Relaxed point defects in W3MoS8 (P-6m2)

Each is one defect in a periodic cell, named by the atoms that it adds and removes. Nearby atoms may have rearranged, and its site needn't be the most stable one. Unless it was free, the lattice is the bulk crystal's, which may come from another functional.

One interstitial H atom (HMo9S72W27, charge +1), relaxed in HSE06:
109
Lattice="9.5123 0 0 4.7562 8.2379 0 0 0 24.9545" pbc="T T T"
W 4.749 2.739 0.003
W 7.92 2.738 0.003
W 11.091 2.738 0.003
W 6.335 5.484 0.003
W 9.505 5.484 0.003
W 12.676 5.484 0.003
W 7.92 8.23 0.003
W 11.091 8.23 0.003
W 14.262 8.23 0.003
S 3.168 1.827 1.542
S 6.339 1.827 1.542
S 9.51 1.827 1.542
S 4.754 4.573 1.542
S 7.924 4.573 1.542
S 11.095 4.573 1.542
S 6.339 7.319 1.542
S 9.51 7.319 1.542
S 12.681 7.319 1.542
S 0.01 0.007 4.717
S 3.181 0.009 4.715
S 6.351 0.008 4.715
S 1.597 2.756 4.716
S 4.766 2.755 4.716
S 7.935 2.757 4.715
S 3.18 5.502 4.717
S 6.351 5.502 4.716
S 9.522 5.502 4.715
W 3.187 1.842 6.257
W 6.354 1.842 6.256
W 9.526 1.845 6.251
W 4.77 4.59 6.257
W 7.942 4.593 6.256
W 11.111 4.593 6.257
W 6.359 7.336 6.258
W 9.527 7.336 6.258
W 12.694 7.336 6.258
S 0.01 0.009 7.793
S 3.182 0.008 7.797
S 6.35 0.009 7.796
S 1.597 2.756 7.792
S 4.766 2.755 7.795
S 7.934 2.757 7.792
S 3.181 5.501 7.796
S 6.352 5.501 7.796
S 9.522 5.502 7.797
H 9.535 1.762 9.677
S 3.198 1.808 10.944
S 6.336 1.807 10.943
S 4.768 4.558 10.947
S 7.932 4.575 10.938
S 11.116 4.571 10.943
S 6.364 7.289 10.941
S 12.685 7.291 10.945
S 9.527 1.8 11.043
S 9.522 7.302 10.954
Mo 1.634 2.744 12.475
Mo 4.765 2.717 12.478
Mo 7.894 2.747 12.471
Mo 3.175 5.471 12.479
Mo 6.355 5.471 12.479
Mo 9.52 5.462 12.482
Mo 4.766 8.163 12.48
Mo 7.93 8.216 12.484
Mo 11.109 8.216 12.484
S 3.189 1.814 14.02
S 6.349 1.813 14.019
S 9.522 1.811 13.973
S 4.77 4.557 14.012
S 7.931 4.559 14.019
S 11.114 4.56 14.019
S 6.356 7.292 14.024
S 9.522 7.3 14.014
S 12.691 7.295 14.023
S 0.008 0 17.156
S 3.178 -0.001 17.156
S 6.349 -0.001 17.156
S 1.593 2.745 17.156
S 4.764 2.745 17.156
S 7.935 2.745 17.156
S 3.179 5.491 17.156
S 6.349 5.491 17.156
S 9.52 5.491 17.156
W 3.183 1.834 18.695
W 6.353 1.834 18.695
W 9.524 1.834 18.695
W 4.768 4.58 18.695
W 7.939 4.58 18.695
W 11.11 4.58 18.695
W 6.353 7.326 18.694
W 9.524 7.326 18.695
W 12.695 7.326 18.694
S 0.007 -0.001 20.235
S 3.178 -0.001 20.235
S 6.349 -0.001 20.235
S 1.593 2.746 20.235
S 4.764 2.745 20.235
S 7.934 2.746 20.235
S 3.178 5.491 20.235
S 6.349 5.492 20.235
S 9.52 5.491 20.235
S 3.168 1.827 23.418
S 6.339 1.827 23.418
S 9.51 1.827 23.418
S 4.754 4.573 23.417
S 7.924 4.573 23.418
S 11.095 4.573 23.418
S 6.339 7.319 23.417
S 9.51 7.319 23.417
S 12.681 7.319 23.417

One interstitial H atom (HMo9S72W27, atomic moments summing to 0.8 μB), loosely relaxed in HSE06:
109
Lattice="9.5123 0 0 4.7562 8.2379 0 0 0 24.9545" pbc="T T T"
S 3.167 1.829 1.531
S 6.338 1.829 1.531
S 9.508 1.829 1.531
S 4.752 4.575 1.531
S 7.923 4.575 1.531
S 11.094 4.575 1.53
S 6.338 7.321 1.531
S 9.509 7.321 1.531
S 12.679 7.321 1.531
S 0.007 0.01 4.69
S 3.18 0.01 4.69
S 6.349 0.011 4.689
S 1.594 2.757 4.69
S 4.766 2.757 4.692
S 7.934 2.758 4.692
S 3.178 5.499 4.691
S 6.35 5.501 4.692
S 9.521 5.499 4.692
W 3.184 1.847 6.229
W 6.354 1.845 6.232
W 9.524 1.847 6.229
W 4.768 4.591 6.233
W 7.939 4.591 6.233
W 11.11 4.59 6.233
W 6.354 7.336 6.228
W 9.527 7.335 6.229
W 12.692 7.334 6.229
S 3.183 0.012 7.764
S 6.349 0.009 7.77
S 9.515 0.011 7.763
S 1.594 2.755 7.772
S 4.765 2.756 7.772
S 7.935 2.756 7.772
S 3.178 5.502 7.773
S 6.35 5.503 7.772
S 9.521 5.502 7.773
H 1.567 0.186 9.865
S 6.333 7.456 10.836
S 9.504 1.864 10.948
S 11.097 4.585 10.948
S 9.518 7.328 10.944
S 12.672 7.327 10.944
S 3.179 1.865 10.953
S 6.341 1.852 10.958
S 4.768 4.595 10.973
S 7.916 4.589 10.969
Mo 3.17 0.022 12.459
Mo 6.335 0.009 12.475
Mo 9.499 0.023 12.46
Mo 4.749 2.753 12.494
Mo 7.927 2.751 12.497
Mo 11.093 2.756 12.485
Mo 9.51 5.5 12.479
Mo 12.673 5.5 12.48
Mo 6.341 5.448 12.557
S 3.164 1.831 14.018
S 6.341 1.834 14.02
S 9.516 1.831 14.017
S 4.729 4.574 14.045
S 7.952 4.569 14.046
S 11.095 4.588 14.016
S 6.34 7.335 13.985
S 9.507 7.336 14.001
S 12.683 7.335 14.002
S 0.008 0.007 17.16
S 3.179 0.007 17.16
S 6.35 0.007 17.16
S 1.594 2.753 17.16
S 4.765 2.753 17.16
S 7.935 2.752 17.16
S 3.179 5.5 17.16
S 6.35 5.499 17.159
S 9.521 5.5 17.16
W 3.183 1.842 18.699
W 6.354 1.841 18.699
W 9.525 1.841 18.699
W 4.769 4.588 18.699
W 7.939 4.588 18.699
W 11.11 4.588 18.699
W 6.354 7.334 18.699
W 9.525 7.334 18.7
W 12.696 7.334 18.7
S 0.008 0.007 20.239
S 3.179 0.007 20.239
S 6.35 0.007 20.239
S 1.594 2.753 20.239
S 4.764 2.753 20.238
S 7.935 2.753 20.238
S 3.179 5.498 20.239
S 6.35 5.498 20.238
S 9.52 5.498 20.239
S 3.167 1.829 23.406
S 6.338 1.829 23.406
S 9.508 1.829 23.406
S 4.752 4.575 23.406
S 7.923 4.575 23.406
S 11.094 4.575 23.406
S 6.338 7.321 23.406
S 9.508 7.321 23.406
S 12.679 7.321 23.406
W 4.748 2.74 24.945
W 7.919 2.74 24.945
W 11.09 2.74 24.945
W 6.333 5.486 24.945
W 9.504 5.486 24.945
W 12.675 5.486 24.945
W 7.919 8.232 24.945
W 11.089 8.232 24.945
W 14.26 8.232 24.945

One interstitial H atom (HMo9S72W27, charge -1), loosely relaxed in HSE06:
109
Lattice="9.5123 0 0 4.7562 8.2379 0 0 0 24.9545" pbc="T T T"
S 3.168 1.829 1.534
S 6.338 1.829 1.534
S 9.509 1.829 1.534
S 4.753 4.575 1.534
S 7.924 4.575 1.534
S 11.094 4.575 1.534
S 6.338 7.32 1.534
S 9.509 7.32 1.534
S 12.68 7.32 1.534
S 0.008 0.006 4.697
S 3.178 0.006 4.696
S 6.349 0.007 4.694
S 1.593 2.75 4.698
S 4.766 2.753 4.699
S 7.936 2.753 4.698
S 3.178 5.494 4.697
S 6.35 5.498 4.698
S 9.523 5.495 4.698
W 3.183 1.841 6.236
W 6.356 1.84 6.236
W 9.525 1.84 6.237
W 4.769 4.588 6.238
W 7.94 4.587 6.237
W 11.111 4.584 6.238
W 6.354 7.333 6.237
W 9.526 7.332 6.232
W 12.693 7.33 6.232
S 0.003 0.006 7.774
S 3.182 0.008 7.775
S 6.35 0.004 7.777
S 1.595 2.746 7.781
S 4.766 2.753 7.779
S 7.936 2.753 7.779
S 3.18 5.498 7.78
S 6.351 5.497 7.779
S 9.522 5.499 7.778
H 1.559 0.409 9.905
S 6.331 7.508 10.752
S 3.183 1.873 10.947
S 9.509 1.864 10.937
S 11.097 4.583 10.947
S 9.515 7.315 10.94
S 12.669 7.315 10.942
S 6.343 1.853 10.958
S 4.792 4.611 10.977
S 7.888 4.603 10.981
Mo 0.01 0.014 12.436
Mo 3.146 0.016 12.433
Mo 6.33 0.007 12.468
Mo 7.928 2.749 12.5
Mo 4.756 2.755 12.498
Mo 11.095 2.756 12.478
Mo 9.507 5.479 12.481
Mo 12.675 5.481 12.481
Mo 6.343 5.462 12.599
S 3.162 1.82 14.006
S 6.344 1.822 14.018
S 9.522 1.818 14.005
S 7.955 4.558 14.05
S 11.096 4.581 14.017
S 6.342 7.349 13.993
S 9.502 7.327 13.989
S 12.681 7.328 13.989
S 4.724 4.568 14.051
S 0.007 0.005 17.153
S 3.178 0.005 17.153
S 6.349 0.004 17.153
S 7.935 2.75 17.152
S 1.593 2.751 17.153
S 4.764 2.75 17.152
S 3.177 5.498 17.153
S 6.349 5.498 17.151
S 9.521 5.498 17.153
W 3.182 1.839 18.694
W 6.353 1.839 18.694
W 9.524 1.839 18.694
W 4.768 4.586 18.693
W 7.938 4.586 18.693
W 11.109 4.585 18.694
W 6.353 7.332 18.694
W 9.524 7.332 18.695
W 12.694 7.332 18.695
S 0.007 0.005 20.234
S 3.177 0.005 20.234
S 6.348 0.005 20.234
S 1.592 2.75 20.233
S 4.763 2.751 20.232
S 7.934 2.751 20.232
S 3.178 5.496 20.233
S 6.349 5.497 20.232
S 9.519 5.496 20.233
S 3.167 1.829 23.408
S 6.338 1.829 23.408
S 9.509 1.829 23.408
S 4.753 4.575 23.408
S 7.924 4.575 23.408
S 11.094 4.575 23.408
S 6.338 7.32 23.408
S 9.509 7.32 23.408
S 12.68 7.32 23.408
W 4.749 2.74 24.948
W 7.919 2.74 24.948
W 11.09 2.74 24.948
W 6.334 5.486 24.948
W 9.505 5.486 24.948
W 12.676 5.486 24.948
W 7.919 8.232 24.948
W 11.09 8.232 24.949
W 14.261 8.232 24.948
